Relaxed structures: R32 Ni3Se2(01-12) on Fddd Sc2Te3(001)

2 cells of Ni3Se2(01-12) on 1 of Sc2Te3(001), with [20-2-1] along [110]; the film is strained by −1.4% and −1.9% in the plane and +1.7% along its normal. The learned potential PET-MAD placed the film on the substrate, for up to three pairs of terminations. DFT then relaxed up to 6 Å on each side of the interface, with the rest of the substrate held and the rest of the film rigid, and the same atoms of each slab alone.

The interface (24 Ni, 16 Sc, 16 Se and 24 Te atoms), relaxed in r2SCAN+rVV10:
80
Lattice="7.1562 0 0 2.3884 6.7459 0 0 0 50.4" pbc="T T F"
Te 2.53 1.778 7.27
Te 7.02 4.969 7.266
Sc 4.773 3.379 7.815
Sc 3.577 0.004 9.313
Sc 8.35 3.374 9.313
Te 6.024 1.582 9.52
Te 3.517 5.167 9.521
Te 2.397 1.708 11.437
Te 7.152 5.039 11.437
Sc 4.773 3.376 11.507
Te 5.963 1.687 13.515
Sc 1.194 3.373 13.543
Te 3.581 5.059 13.515
Sc 0 0 15.581
Te 2.404 1.661 15.572
Sc 4.772 3.373 15.562
Te 7.141 5.085 15.572
Te 5.965 1.685 17.629
Sc 1.194 3.373 17.601
Te 3.58 5.061 17.629
Sc 0 0 19.724
Te 2.386 1.688 19.696
Te 7.159 5.058 19.696
Sc 1.194 3.373 21.744
Sc 3.578 0 21.763
Te 5.947 1.712 21.753
Te 3.598 5.034 21.753
Sc 0 0 23.782
Te 2.387 1.686 23.81
Te 7.158 5.06 23.81
Sc 5.946 6.737 25.837
Te 5.939 1.676 25.902
Te 3.558 5.074 25.908
Te 2.305 1.77 27.755
Te 7.174 4.958 27.761
Sc 7.105 0.001 27.974
Sc 4.734 3.349 27.984
Sc 5.902 6.715 29.618
Te 5.929 1.692 30.1
Te 3.574 5.079 30.076
Se 2.443 1.816 31.326
Se 7.238 5.116 31.336
Ni 4.415 0.67 31.949
Ni 2.017 4.017 31.871
Ni 0.801 2.013 32.809
Ni 5.581 5.387 32.799
Ni 3.275 2.433 33.419
Ni 8.058 5.805 33.414
Se 0.334 0.248 34.11
Se 5.102 3.626 34.109
Se 1.487 3.727 34.24
Se 3.865 0.349 34.255
Ni 6.864 2.396 34.959
Ni 4.476 5.762 34.959
Ni 5.7 0.272 35.671
Ni 3.31 3.646 35.669
Ni 0.891 0.69 36.403
Ni 5.663 4.061 36.403
Se 2.739 1.904 37.128
Se 7.512 5.277 37.128
Se 6.271 1.97 37.224
Se 3.886 5.343 37.224
Ni 4.508 0.645 37.949
Ni 2.124 4.018 37.949
Ni 0.952 1.904 38.683
Ni 5.724 5.277 38.683
Ni 3.326 2.341 39.401
Ni 8.098 5.714 39.401
Se 0.444 0.118 40.095
Se 5.216 3.491 40.095
Se 3.895 0.259 40.238
Se 1.512 3.632 40.238
Ni 7.028 2.237 40.955
Ni 4.644 5.61 40.955
Ni 5.705 0.249 41.529
Ni 3.321 3.622 41.529
Ni 0.832 0.281 42.354
Ni 5.604 3.654 42.354
Se 6.391 1.684 43.206
Se 4.007 5.057 43.206

The strained slab of R32 Ni3Se2(01-12) alone (24 Ni and 16 Se atoms), relaxed in r2SCAN+rVV10:
40
Lattice="7.1562 0 0 2.3884 6.7459 0 0 0 25.6" pbc="T T F"
Se 2.442 2.023 6.817
Se 7.214 5.396 6.817
Ni 4.092 0.662 7.614
Ni 1.708 4.035 7.614
Ni 0.841 1.931 8.454
Ni 5.613 5.304 8.454
Ni 3.171 2.463 9.033
Ni 7.943 5.836 9.033
Se 0.273 0.2 9.731
Se 5.046 3.573 9.731
Se 3.782 0.371 9.896
Se 1.398 3.744 9.896
Ni 6.82 2.351 10.579
Ni 4.436 5.724 10.579
Ni 5.629 0.262 11.293
Ni 3.245 3.635 11.293
Ni 0.837 0.661 12.027
Ni 5.609 4.034 12.027
Se 2.682 1.882 12.752
Se 6.213 1.948 12.848
Se 3.829 5.321 12.848
Se 7.454 5.255 12.752
Ni 4.45 0.623 13.573
Ni 2.066 3.996 13.573
Ni 0.894 1.882 14.308
Ni 5.666 5.255 14.308
Ni 3.268 2.319 15.026
Ni 8.04 5.692 15.026
Se 0.386 0.096 15.719
Se 5.158 3.469 15.719
Se 3.838 0.237 15.862
Se 1.454 3.61 15.862
Ni 6.97 2.215 16.579
Ni 4.586 5.588 16.579
Ni 5.647 0.227 17.154
Ni 3.263 3.6 17.154
Ni 0.774 0.26 17.978
Ni 5.546 3.633 17.978
Se 6.333 1.662 18.831
Se 3.949 5.035 18.831
